Relaxed crystal structures

LiSrGa4 (P-6m2), relaxed in r2SCAN:
{"group": "P-6m2", "cell": {"a": 4.36, "c": 7.437}, "sites": [["Li", "1a", 0, 0, 0], ["Sr", "1b", 0, 0, 0.5], ["Ga", "2h", "1/3", "2/3", 0.1887], ["Ga", "2i", "2/3", "1/3", 0.2154]]}

Er2Ni3B6 (Cmmm), relaxed in r2SCAN:
{"group": "Cmmm", "cell": {"a": 7.652, "b": 8.588, "c": 3.433}, "sites": [["Er", "4i", 0, 0.2246, 0], ["Ni", "2c", 0.5, 0, 0.5], ["Ni", "4g", 0.2735, 0, 0], ["B", "4h", 0.1128, 0, 0.5], ["B", "8q", 0.2339, 0.3504, 0.5]]}

ScPd3Sn (Pnma), relaxed in r2SCAN:
{"group": "Pnma", "cell": {"a": 4.816, "b": 4.763, "c": 14.727}, "sites": [["Sc", "4c", 0.2829, 0.25, 0.8946], ["Pd", "4c", 0.2841, 0.25, 0.3022], ["Pd", "4c", 0.2897, 0.25, 0.4987], ["Pd", "4c", 0.3036, 0.25, 0.697], ["Sn", "4c", 0.2792, 0.25, 0.1097]]}
